Relaxed structures from a DFT study of these cases:
- RuO4 adsorbed on a full inhibitor layer of 2,2,6,6-tetramethyl-3,5-heptanedione (enol) (bound by Hthd + OH* → C11H19O2* + H2O; 1.4 per nm²) on amorphous SiO2 with 4.1 OH per nm²
- the reaction [C11H19O2]* + RuO4 → [C11H19O2]O2RuO2* at a full inhibitor layer of 2,2,6,6-tetramethyl-3,5-heptanedione (enol) (bound by Hthd + OH* → C11H19O2* + H2O; 1.4 per nm²) on amorphous SiO2 with 4.1 OH per nm²
- the reaction O-H* + RuO4 → O-RuO3(OH)* at a full inhibitor layer of 2,2,6,6-tetramethyl-3,5-heptanedione (enol) (bound by Hthd + OH* → C11H19O2* + H2O; 1.4 per nm²) on amorphous SiO2 with 4.1 OH per nm²
- RuO4 adsorbed on a full inhibitor layer of 2,2,6,6-tetramethyl-3,5-heptanedione (enol) (bound by Hthd + OH* → C11H19O2* + H2O; 1.4 per nm²), less one molecule per cell, on amorphous SiO2 with 4.1 OH per nm²
- the reaction [C11H19O2]* + RuO4 → [C11H19O2]O2RuO2* at a full inhibitor layer of 2,2,6,6-tetramethyl-3,5-heptanedione (enol) (bound by Hthd + OH* → C11H19O2* + H2O; 1.4 per nm²), less one molecule per cell, on amorphous SiO2 with 4.1 OH per nm²
- the reaction O-H* + RuO4 → O-RuO3(OH)* at a full inhibitor layer of 2,2,6,6-tetramethyl-3,5-heptanedione (enol) (bound by Hthd + OH* → C11H19O2* + H2O; 1.4 per nm²), less one molecule per cell, on amorphous SiO2 with 4.1 OH per nm²

They can include metastable forms and reference structures, such as a clean host or a free molecule. Learned potentials proposed many of the starting structures, and made any amorphous part.

A slab (C22H48O66RuSi29), relaxed in r2SCAN+rVV10 with the first 34 atoms held:
166
Lattice="12.0481 0 0 -0.1842 12.0409 0 0 0 27.5" pbc="T T F"
H 6.495 8.504 6
H 1.397 2.37 6.221
H 5.891 4.253 6.189
H 11.44 11.547 6.235
O 0.269 11.591 6.618
O 0.771 2.226 6.933
O 8.161 3.645 7.092
H 10.633 4.226 7.212
Si 6.606 3.958 7.436
Si 6.571 8.685 7.449
Si 0.771 0.764 7.654
O 7.192 10.182 7.743
H 2.94 4.14 7.884
Si 9.444 3.98 8.027
O 5.941 2.668 8.148
O 7.549 7.546 8.092
O 5.076 8.57 8.086
O 2.237 0.405 8.21
O 6.488 5.182 8.481
O 9.145 0.083 8.704
O 11.695 0.874 8.784
O 9.067 5.368 8.81
O 3.884 10.753 8.875
O 9.703 2.679 8.951
Si 7.654 6.183 8.968
Si 7.948 10.878 9
Si 3.326 0.06 9.347
Si 10.2 1.178 9.301
Si 4.285 9.267 9.312
O 8.806 9.659 9.647
O 2.968 8.441 9.835
O 6.863 11.426 10.101
O 5.329 9.28 10.562
O 2.308 11.819 10.685
Si 2.995 4.294 9.336
O 3.012 5.89 9.476
O 4.477 1.158 9.664
Si 5.359 2.517 9.659
O 4.361 3.732 9.993
O 1.774 3.609 10.161
O 7.322 6.46 10.526
Si 2.852 7.025 10.583
O 6.563 2.66 10.75
O 10.312 1.048 10.894
Si 9.198 9.501 11.222
O 1.414 6.791 11.299
O 10.681 10.028 11.505
O 11.737 3.183 11.62
O 4.134 7.043 11.592
Si 1.301 3.299 11.686
O 9.018 7.985 11.732
Si 7.088 11.494 11.717
O 9.077 3.144 11.857
Si 4.978 8.406 11.923
Si 10.469 2.242 11.976
Si 7.588 2.454 11.984
Si 7.679 7.104 11.96
Si 2.01 0.295 12.127
O 7.906 0.884 12.056
O 8.171 10.379 12.1
O 2.015 1.926 12.21
O 0.322 11.839 12.327
O 6.414 7.971 12.521
O 1.697 4.569 12.651
Si 1.183 6.116 12.761
Si 11.448 10.614 12.8
O 5.854 11.338 12.758
O 4.012 9.261 12.893
O 7.999 5.987 13.063
O 0.318 9.368 13.292
O 2.734 11.611 13.26
O 10.681 1.652 13.424
O 7.022 2.887 13.439
O 11.724 6.137 13.373
H 9.266 3.892 13.532
O 1.961 7.174 13.741
O 10.459 11.205 13.941
Si 3.382 10.298 13.962
Si 1.17 8.483 14.343
O 9.285 4.225 14.446
Si 5.926 11.439 14.413
Si 8.603 5.689 14.529
Si 10.231 0.613 14.647
H 5.025 5.927 14.606
O 8.706 1.201 14.769
H 2.159 1.431 14.807
Si 7.325 2.031 14.817
O 6.13 0.938 14.889
Si 11.326 6.486 14.937
O 2.306 9.496 14.899
O 4.539 10.806 14.949
O 9.726 6.773 14.969
O 7.135 10.559 15.006
H 1.244 2.874 15.276
H 6.054 8.103 15.258
O 0.1 7.838 15.385
H 7.924 10.978 15.381
O 7.324 5.803 15.533
O 11.486 1.26 15.618
C 1.961 2.129 15.619
C 4.603 5.788 15.601
H 3.58 6.165 15.591
H 4.58 4.719 15.819
H 2.898 2.632 15.861
O 11.751 5.3 15.946
H 4.548 8.452 16.12
O 9.516 11.6 16.139
O 7.22 2.926 16.156
C 5.545 8.022 16.219
H 11.014 4.754 16.268
H 8.004 3.472 16.361
H 8.711 9.117 16.384
C 0.131 0.723 16.58
H 2.248 11.481 16.649
C 6.804 5.975 16.737
C 5.41 6.556 16.664
C 1.46 1.389 16.862
H 6.1 8.617 16.948
H 10.252 8.48 16.967
O 9.309 4.549 17.073
C 10.226 11.211 17.126
H 3.49 0.734 17.16
C 2.488 0.326 17.282
C 9.311 8.935 17.275
C 11.522 11.701 17.324
O 4.652 3.111 17.535
H 0.554 3.192 17.687
H 7.561 10.991 17.668
O 6.066 0.737 17.858
C 7.455 5.703 17.911
H 3.667 6.9 17.861
H 8.77 8.225 17.906
C 1.245 2.407 17.999
C 8.753 5.099 18.043
C 4.676 6.509 18.002
C 9.563 10.226 18.068
H 0.08 11.318 18.127
H 2.202 2.877 18.235
H 2.368 0.018 18.323
H 4.59 5.489 18.38
H 11.395 5.571 18.409
C 8.223 10.826 18.515
Ru 5.561 2.163 18.591
H 6.927 5.962 18.813
H 5.163 7.128 18.759
H 0.859 1.927 18.901
H 10.471 3.236 18.87
H 10.493 6.998 18.925
H 11.365 9.442 19.022
H 8.368 11.78 19.031
O 6.876 3.048 19.17
C 10.752 5.973 19.192
H 7.732 10.135 19.204
C 10.421 9.919 19.294
C 9.495 5.106 19.386
C 9.937 3.673 19.713
O 4.576 1.772 19.903
H 9.082 3.039 19.949
H 9.879 9.227 19.942
H 10.636 10.819 19.873
H 11.316 5.997 20.127
H 8.385 6.711 20.363
C 8.668 5.67 20.539
H 10.605 3.688 20.577
H 7.763 5.085 20.711
H 9.262 5.642 21.455

A slab (C22H48O66RuSi29), relaxed in r2SCAN+rVV10 with the first 34 atoms held:
166
Lattice="12.0481 0 0 -0.1842 12.0409 0 0 0 27.5" pbc="T T F"
H 6.495 8.504 6
H 1.397 2.37 6.221
H 5.891 4.253 6.189
H 11.44 11.547 6.235
O 0.269 11.591 6.618
O 0.771 2.226 6.933
O 8.161 3.645 7.092
H 10.633 4.226 7.212
Si 6.606 3.958 7.436
Si 6.571 8.685 7.449
Si 0.771 0.764 7.654
O 7.192 10.182 7.743
H 2.94 4.14 7.884
Si 9.444 3.98 8.027
O 5.941 2.668 8.148
O 7.549 7.546 8.092
O 5.076 8.57 8.086
O 2.237 0.405 8.21
O 6.488 5.182 8.481
O 9.145 0.083 8.704
O 11.695 0.874 8.784
O 9.067 5.368 8.81
O 3.884 10.753 8.875
O 9.703 2.679 8.951
Si 7.654 6.183 8.968
Si 7.948 10.878 9
Si 3.326 0.06 9.347
Si 10.2 1.178 9.301
Si 4.285 9.267 9.312
O 8.806 9.659 9.647
O 2.968 8.441 9.835
O 6.863 11.426 10.101
O 5.329 9.28 10.562
O 2.308 11.819 10.685
Si 2.992 4.296 9.338
O 3.004 5.892 9.484
O 4.477 1.159 9.664
Si 5.359 2.518 9.661
O 4.359 3.732 9.992
O 1.769 3.617 10.167
O 7.32 6.468 10.521
Si 2.851 7.028 10.591
O 6.555 2.655 10.764
O 10.318 1.05 10.893
Si 9.205 9.5 11.218
O 1.42 6.802 11.323
O 10.687 10.04 11.479
O 11.739 3.178 11.641
O 4.137 7.043 11.595
Si 1.303 3.307 11.694
O 9.028 7.984 11.728
Si 7.092 11.484 11.719
O 9.074 3.141 11.857
Si 4.981 8.407 11.922
O 7.916 0.872 12.049
Si 10.465 2.238 11.983
Si 7.59 2.441 11.991
Si 7.687 7.105 11.955
Si 2.021 0.307 12.127
O 8.178 10.373 12.101
O 2.03 1.938 12.212
O 0.33 11.858 12.324
O 6.42 7.973 12.515
O 1.695 4.575 12.664
Si 1.182 6.123 12.784
Si 11.465 10.617 12.77
O 5.865 11.324 12.769
O 4.003 9.263 12.883
O 8.011 5.972 13.038
O 0.348 9.369 13.228
O 2.751 11.629 13.26
O 10.656 1.642 13.431
O 11.722 6.144 13.391
O 7.039 2.843 13.46
H 9.259 3.891 13.552
O 1.953 7.176 13.778
O 10.478 11.188 13.921
Si 3.376 10.3 13.957
Si 1.157 8.507 14.331
Si 5.932 11.402 14.427
O 9.276 4.231 14.463
Si 8.587 5.694 14.524
Si 10.243 0.581 14.648
H 4.984 5.265 14.568
O 8.706 1.117 14.806
Si 7.34 1.984 14.839
H 5.599 7.662 14.841
O 6.143 0.895 14.916
H 2.393 1.471 14.887
Si 11.298 6.535 14.939
O 9.695 6.805 14.94
O 2.284 9.525 14.891
O 7.116 10.486 15.02
O 4.538 10.774 14.956
H 1.23 2.799 15.092
O 0.046 7.913 15.359
H 7.931 10.886 15.351
H 3.48 5.48 15.476
O 7.253 5.826 15.456
O 11.455 1.271 15.637
C 1.991 2.201 15.591
C 4.544 5.251 15.565
H 4.107 7.992 15.746
C 5.147 7.678 15.832
H 2.807 2.86 15.887
H 4.66 4.246 15.975
O 11.722 5.39 15.991
O 7.249 2.9 16.159
O 9.609 11.511 16.158
H 8.017 3.471 16.316
H 10.962 4.933 16.397
H 5.687 8.422 16.423
C 0.221 0.677 16.467
C 5.206 6.292 16.489
C 6.662 5.918 16.634
H 9.579 8.442 16.701
C 1.43 1.508 16.837
H 2.66 11.897 16.838
H 8.147 9.446 16.926
O 9.272 4.794 17.029
C 10.444 11.045 17
C 11.773 11.508 17.049
H 0.136 3.178 17.355
C 9.019 9.028 17.428
C 2.526 0.671 17.492
H 3.42 6.583 17.636
O 5.724 11.444 17.631
H 3.394 1.308 17.677
H 0.43 11.048 17.718
C 0.916 2.577 17.821
C 7.28 5.711 17.834
C 4.463 6.322 17.821
C 8.603 5.197 18.001
O 3.629 9.683 17.962
H 1.74 3.242 18.09
C 9.89 10.115 18.065
H 8.661 8.355 18.211
H 4.485 5.349 18.318
H 11.66 8.859 18.274
H 8.224 11.48 18.398
H 2.211 0.252 18.451
H 4.879 7.071 18.501
H 0.522 2.12 18.733
H 11.242 4.917 18.658
H 6.691 5.901 18.714
Ru 4.967 10.389 18.697
H 9.697 2.954 18.926
C 10.992 9.46 18.896
C 9.02 11.004 18.975
H 10.727 6.539 19.11
O 6.052 9.18 19.154
C 9.195 5.017 19.402
C 10.654 5.483 19.378
H 11.586 10.193 19.445
H 9.615 11.785 19.455
H 10.53 8.801 19.633
H 8.116 3.138 19.702
C 9.145 3.506 19.689
H 8.571 10.384 19.754
O 4.47 11.239 20.064
H 8.357 6.843 20.256
H 11.097 5.348 20.367
C 8.433 5.777 20.487
H 7.425 5.385 20.634
H 9.595 3.304 20.664
H 8.963 5.677 21.437

A slab (C22H48O66RuSi29), relaxed in r2SCAN+rVV10 with the first 34 atoms held:
166
Lattice="12.0481 0 0 -0.1842 12.0409 0 0 0 27.5" pbc="T T F"
H 6.495 8.504 6
H 1.397 2.37 6.221
H 5.891 4.253 6.189
H 11.44 11.547 6.235
O 0.269 11.591 6.618
O 0.771 2.226 6.933
O 8.161 3.645 7.092
H 10.633 4.226 7.212
Si 6.606 3.958 7.436
Si 6.571 8.685 7.449
Si 0.771 0.764 7.654
O 7.192 10.182 7.743
H 2.94 4.14 7.884
Si 9.444 3.98 8.027
O 5.941 2.668 8.148
O 7.549 7.546 8.092
O 5.076 8.57 8.086
O 2.237 0.405 8.21
O 6.488 5.182 8.481
O 9.145 0.083 8.704
O 11.695 0.874 8.784
O 9.067 5.368 8.81
O 3.884 10.753 8.875
O 9.703 2.679 8.951
Si 7.654 6.183 8.968
Si 7.948 10.878 9
Si 3.326 0.06 9.347
Si 10.2 1.178 9.301
Si 4.285 9.267 9.312
O 8.806 9.659 9.647
O 2.968 8.441 9.835
O 6.863 11.426 10.101
O 5.329 9.28 10.562
O 2.308 11.819 10.685
Si 2.999 4.292 9.338
O 3.014 5.888 9.48
O 4.478 1.158 9.664
Si 5.362 2.515 9.659
O 4.366 3.731 9.995
O 1.779 3.607 10.167
O 7.317 6.464 10.522
Si 2.854 7.025 10.584
O 6.572 2.651 10.743
O 10.322 1.052 10.894
Si 9.197 9.499 11.221
O 1.418 6.792 11.305
O 10.678 10.034 11.499
O 11.743 3.185 11.631
O 4.136 7.044 11.594
Si 1.308 3.3 11.693
O 9.022 7.981 11.728
Si 7.09 11.491 11.718
O 9.084 3.138 11.871
Si 4.981 8.406 11.923
O 7.927 0.874 12.043
Si 10.478 2.238 11.985
Si 7.595 2.442 11.979
Si 7.681 7.104 11.954
Si 2.015 0.297 12.13
O 8.163 10.367 12.102
O 2.02 1.927 12.22
O 0.327 11.837 12.328
O 6.417 7.97 12.519
O 1.706 4.569 12.658
Si 1.19 6.116 12.768
Si 11.452 10.612 12.793
O 5.859 11.355 12.768
O 4.017 9.263 12.895
O 8.002 5.976 13.046
O 0.322 9.361 13.272
O 2.744 11.614 13.257
O 10.699 1.644 13.431
O 7.007 2.856 13.428
O 11.73 6.134 13.376
H 9.265 3.885 13.546
O 1.965 7.174 13.751
O 10.463 11.195 13.939
Si 3.383 10.299 13.964
Si 1.168 8.488 14.338
Si 5.931 11.429 14.425
O 9.282 4.23 14.456
Si 8.597 5.693 14.518
Si 10.232 0.6 14.647
H 5.026 5.563 14.554
O 8.714 1.202 14.764
Si 7.33 2.028 14.817
O 6.152 0.917 14.939
Si 11.319 6.496 14.933
O 9.718 6.782 14.949
O 2.297 9.508 14.895
H 2.252 1.275 14.978
O 7.125 10.521 15.005
O 4.539 10.801 14.957
H 5.801 7.902 15.099
H 1.314 2.752 15.266
O 0.088 7.853 15.376
H 7.93 10.924 15.367
C 4.582 5.464 15.545
H 3.532 5.755 15.48
O 7.304 5.826 15.502
O 11.47 1.229 15.647
C 1.994 2.031 15.719
H 4.64 4.416 15.845
H 4.261 8.154 15.938
H 2.914 2.548 16
O 11.735 5.322 15.957
O 7.236 2.979 16.11
C 5.292 7.82 16.06
O 9.484 11.564 16.125
H 8.039 3.487 16.327
H 10.987 4.812 16.313
H 8.672 9.053 16.347
C 0.094 0.68 16.62
C 5.289 6.37 16.571
C 6.728 5.919 16.686
H 5.788 8.494 16.763
H 10.23 8.449 16.917
C 1.385 1.389 16.969
H 2.381 11.592 16.95
O 9.294 4.625 17.106
C 10.18 11.159 17.113
C 9.28 8.877 17.234
C 11.478 11.64 17.33
H 0.31 3.197 17.546
C 2.391 0.417 17.593
H 7.513 10.964 17.636
H 3.343 0.936 17.71
H 3.502 6.593 17.732
O 4.87 2.773 17.751
C 7.356 5.683 17.878
C 4.541 6.307 17.901
H 8.76 8.148 17.86
C 1.026 2.497 17.979
C 8.686 5.174 18.045
C 9.507 10.164 18.04
H 0.02 11.245 18.138
H 1.934 3.054 18.226
H 4.547 5.297 18.319
H 11.368 5.3 18.513
C 8.156 10.743 18.487
H 2.083 0.068 18.58
O 7.282 1.77 18.634
H 4.957 6.995 18.64
H 6.788 5.91 18.765
H 10.68 6.893 18.822
H 0.609 2.08 18.898
H 11.303 9.379 19.005
Ru 5.761 2.311 19.101
H 7.649 10.009 19.118
H 8.293 11.659 19.065
H 10.077 3.198 19.158
C 10.762 5.877 19.21
C 10.354 9.85 19.272
C 9.378 5.242 19.413
O 4.942 1.065 19.888
C 9.559 3.799 19.906
H 9.81 9.15 19.909
H 10.56 10.746 19.861
H 8.595 3.333 20.121
O 5.937 3.632 20.138
H 8.402 7.064 20.112
H 11.282 5.919 20.17
C 8.599 6.045 20.453
H 7.646 5.574 20.703
H 10.146 3.799 20.827
H 9.185 6.109 21.373

A slab (C22H48O62Si29), relaxed in r2SCAN+rVV10 with the first 34 atoms held:
161
Lattice="12.0481 0 0 -0.1842 12.0409 0 0 0 30" pbc="T T F"
H 6.495 8.504 6
H 1.397 2.37 6.221
H 5.891 4.253 6.189
H 11.44 11.547 6.235
O 0.269 11.591 6.618
O 0.771 2.226 6.933
O 8.161 3.645 7.092
H 10.633 4.226 7.212
Si 6.606 3.958 7.436
Si 6.571 8.685 7.449
Si 0.771 0.764 7.654
O 7.192 10.182 7.744
H 2.94 4.14 7.884
Si 9.444 3.98 8.027
O 5.941 2.668 8.148
O 7.549 7.546 8.092
O 5.076 8.57 8.086
O 2.237 0.405 8.21
O 6.488 5.182 8.481
O 9.145 0.083 8.704
O 11.695 0.874 8.784
O 9.067 5.368 8.81
O 3.884 10.753 8.875
O 9.703 2.679 8.951
Si 7.654 6.183 8.968
Si 7.948 10.878 9.001
Si 3.326 0.06 9.346
Si 10.2 1.178 9.301
Si 4.285 9.267 9.312
O 8.806 9.659 9.647
O 2.968 8.441 9.835
O 6.863 11.426 10.101
O 5.329 9.28 10.562
O 2.308 11.819 10.685
Si 2.996 4.294 9.339
O 3.007 5.89 9.481
O 4.478 1.159 9.664
Si 5.362 2.517 9.661
O 4.364 3.733 9.993
O 1.776 3.613 10.17
O 7.316 6.469 10.519
Si 2.853 7.026 10.588
O 6.565 2.654 10.756
O 10.318 1.053 10.895
Si 9.203 9.497 11.217
O 1.421 6.796 11.318
O 10.685 10.037 11.475
O 11.741 3.182 11.635
O 4.138 7.041 11.592
Si 1.305 3.304 11.696
O 9.025 7.982 11.728
Si 7.092 11.483 11.718
O 9.078 3.134 11.881
Si 4.981 8.405 11.923
O 7.918 0.87 12.047
Si 10.475 2.237 11.988
Si 7.59 2.438 11.991
Si 7.683 7.103 11.954
Si 2.021 0.305 12.129
O 8.176 10.37 12.101
O 2.027 1.935 12.222
O 0.331 11.852 12.319
O 6.418 7.971 12.52
O 1.698 4.573 12.666
Si 1.185 6.12 12.78
Si 11.465 10.613 12.766
O 5.865 11.326 12.768
O 4.005 9.259 12.887
O 8.006 5.966 13.034
O 0.349 9.364 13.22
O 2.754 11.623 13.254
O 10.699 1.637 13.433
O 11.724 6.14 13.386
O 7.014 2.839 13.45
H 9.242 3.891 13.571
O 1.957 7.176 13.77
O 10.477 11.18 13.919
Si 3.38 10.299 13.957
Si 1.16 8.505 14.323
H 5.018 5.522 14.401
Si 5.937 11.393 14.425
O 9.247 4.234 14.481
Si 8.577 5.707 14.525
Si 10.246 0.578 14.638
O 8.722 1.162 14.769
Si 7.338 1.99 14.829
O 6.161 0.881 14.933
Si 11.293 6.54 14.928
O 9.692 6.816 14.919
O 2.281 9.526 14.889
O 7.122 10.478 15.013
O 4.541 10.776 14.955
H 2.414 1.155 15.107
H 1.383 2.599 15.147
H 5.652 7.876 15.076
H 3.493 5.541 15.294
H 7.94 10.877 15.346
C 4.562 5.342 15.375
O 0.052 7.91 15.351
O 7.243 5.877 15.454
O 11.478 1.209 15.644
H 4.708 4.29 15.63
C 2.052 1.971 15.734
H 4.049 7.99 15.824
H 2.915 2.568 16.032
O 11.703 5.396 15.988
C 5.091 7.723 15.999
O 9.52 11.52 16.113
O 7.24 2.908 16.15
H 8.008 3.482 16.294
H 10.936 4.958 16.4
H 8.629 9.032 16.419
C 5.163 6.258 16.458
C 0.113 0.666 16.613
C 6.622 5.902 16.618
H 5.495 8.4 16.755
C 1.359 1.435 16.993
O 9.256 4.848 17.026
H 10.15 8.363 17.018
C 10.224 11.118 17.096
H 2.432 11.713 17.249
H 0.203 3.26 17.273
C 9.228 8.863 17.313
C 11.527 11.597 17.3
H 3.32 6.315 17.551
H 7.56 11.017 17.665
C 2.341 0.578 17.793
C 0.881 2.628 17.846
C 7.22 5.662 17.824
C 4.369 6.089 17.751
H 3.253 1.153 17.961
C 8.558 5.193 17.999
H 8.668 8.196 17.974
H 1.746 3.233 18.126
H 4.429 5.064 18.126
C 9.535 10.169 18.06
H 0.074 11.203 18.103
H 4.709 6.771 18.534
C 8.224 10.836 18.509
H 11.19 5.16 18.661
H 6.603 5.787 18.697
H 1.943 0.298 18.77
H 0.382 2.291 18.757
H 9.844 3.017 18.84
H 11.318 9.344 19.008
H 8.416 11.787 19.012
H 7.713 10.174 19.212
H 10.52 6.682 19.253
C 10.392 9.852 19.284
C 9.143 4.998 19.401
C 10.552 5.603 19.424
H 8.239 3.018 19.587
C 9.23 3.477 19.616
H 9.834 9.183 19.942
H 10.64 10.75 19.854
H 8.149 6.697 20.338
H 11.008 5.427 20.401
C 8.302 5.629 20.508
H 9.68 3.268 20.589
H 7.324 5.152 20.605
H 8.817 5.514 21.464

A slab (C22H48O62Si29), relaxed in r2SCAN+rVV10 with the first 34 atoms held:
161
Lattice="12.0481 0 0 -0.1842 12.0409 0 0 0 30" pbc="T T F"
H 6.495 8.504 6
H 1.397 2.37 6.221
H 5.891 4.253 6.189
H 11.44 11.547 6.235
O 0.269 11.591 6.618
O 0.771 2.226 6.933
O 8.161 3.645 7.092
H 10.633 4.226 7.212
Si 6.606 3.958 7.436
Si 6.571 8.685 7.449
Si 0.771 0.764 7.654
O 7.192 10.182 7.744
H 2.94 4.14 7.884
Si 9.444 3.98 8.027
O 5.941 2.668 8.148
O 7.549 7.546 8.092
O 5.076 8.57 8.086
O 2.237 0.405 8.21
O 6.488 5.182 8.481
O 9.145 0.083 8.704
O 11.695 0.874 8.784
O 9.067 5.368 8.81
O 3.884 10.753 8.875
O 9.703 2.679 8.951
Si 7.654 6.183 8.968
Si 7.948 10.878 9.001
Si 3.326 0.06 9.346
Si 10.2 1.178 9.301
Si 4.285 9.267 9.312
O 8.806 9.659 9.647
O 2.968 8.441 9.835
O 6.863 11.426 10.101
O 5.329 9.28 10.562
O 2.308 11.819 10.685
Si 2.993 4.295 9.339
O 2.999 5.891 9.487
O 4.477 1.159 9.664
Si 5.362 2.517 9.663
O 4.362 3.733 9.993
O 1.771 3.617 10.171
O 7.318 6.469 10.52
Si 2.848 7.029 10.593
O 6.556 2.65 10.771
O 10.32 1.057 10.895
Si 9.203 9.498 11.215
O 1.417 6.802 11.328
O 10.688 10.042 11.457
O 4.136 7.042 11.595
O 11.742 3.181 11.651
Si 1.306 3.309 11.698
O 9.028 7.983 11.729
Si 7.094 11.484 11.717
O 9.075 3.142 11.873
Si 4.982 8.405 11.922
Si 10.467 2.241 11.99
Si 7.595 2.436 11.997
Si 7.686 7.102 11.955
Si 2.024 0.313 12.125
O 7.927 0.868 12.052
O 8.176 10.369 12.1
O 2.036 1.943 12.219
O 0.329 11.871 12.313
O 6.418 7.967 12.519
O 1.699 4.578 12.669
Si 11.469 10.621 12.743
Si 1.182 6.123 12.79
O 5.859 11.334 12.76
O 4.002 9.261 12.882
O 8.017 5.963 13.031
O 0.365 9.376 13.188
O 2.754 11.631 13.253
O 10.659 1.644 13.441
O 11.726 6.13 13.411
O 7.043 2.821 13.471
H 9.246 3.891 13.641
O 1.949 7.185 13.779
O 10.475 11.178 13.893
Si 3.379 10.304 13.951
H 5.092 5.515 14.225
Si 1.154 8.525 14.31
Si 5.938 11.386 14.417
O 9.23 4.256 14.541
Si 8.562 5.734 14.539
Si 10.256 0.561 14.644
O 8.727 1.114 14.832
Si 7.352 1.964 14.848
O 6.164 0.869 14.942
Si 11.284 6.565 14.941
O 9.684 6.847 14.91
O 2.274 9.541 14.884
H 2.565 1.297 14.969
H 3.519 5.381 15.021
O 7.123 10.454 14.973
O 4.541 10.774 14.95
H 1.38 2.619 15.059
H 5.554 7.857 15.08
C 4.593 5.248 15.156
O 0.03 7.952 15.332
H 7.946 10.825 15.318
H 4.794 4.194 15.361
O 7.223 5.941 15.442
O 11.494 1.206 15.633
C 2.11 2.04 15.624
H 3.89 7.826 15.689
C 4.929 7.616 15.941
H 2.899 2.715 15.959
O 11.691 5.455 16.037
O 9.615 11.452 16.133
O 7.249 2.893 16.164
H 8.005 3.486 16.278
C 5.062 6.134 16.325
C 0.252 0.575 16.445
H 9.138 8.57 16.45
H 10.932 5.064 16.506
C 6.528 5.863 16.565
H 5.222 8.27 16.766
C 1.468 1.38 16.851
C 10.463 10.932 16.929
C 11.794 11.387 16.982
H 2.65 11.725 16.971
O 9.212 5.001 17.081
H 7.935 9.674 17.12
H 0.245 3.136 17.255
H 3.152 6.013 17.293
C 8.817 9.082 17.357
C 2.508 0.53 17.579
C 4.199 5.84 17.55
H 0.451 10.899 17.63
H 11.546 8.484 17.701
H 3.387 1.146 17.782
C 0.94 2.487 17.787
C 7.069 5.605 17.788
H 4.302 4.8 17.869
C 8.429 5.223 18.021
C 9.937 9.938 17.952
H 1.781 3.096 18.126
H 8.521 8.325 18.087
H 4.445 6.492 18.392
H 2.137 0.156 18.536
C 11.045 9.033 18.5
H 6.395 5.621 18.628
H 0.443 2.062 18.663
H 8.574 11.454 18.732
H 10.743 3.997 18.902
H 10.896 5.736 19.129
H 11.792 9.588 19.069
C 9.364 10.797 19.099
H 8.519 2.834 19.211
H 10.597 8.308 19.183
C 10.404 4.837 19.506
C 8.884 4.97 19.461
H 10.141 11.406 19.565
C 8.238 3.641 19.892
H 7.149 3.707 19.903
H 8.94 10.137 19.86
H 8.859 7.054 20.1
C 8.435 6.094 20.401
H 7.351 6.2 20.438
H 10.728 4.672 20.536
H 8.578 3.381 20.897
H 8.782 5.877 21.414
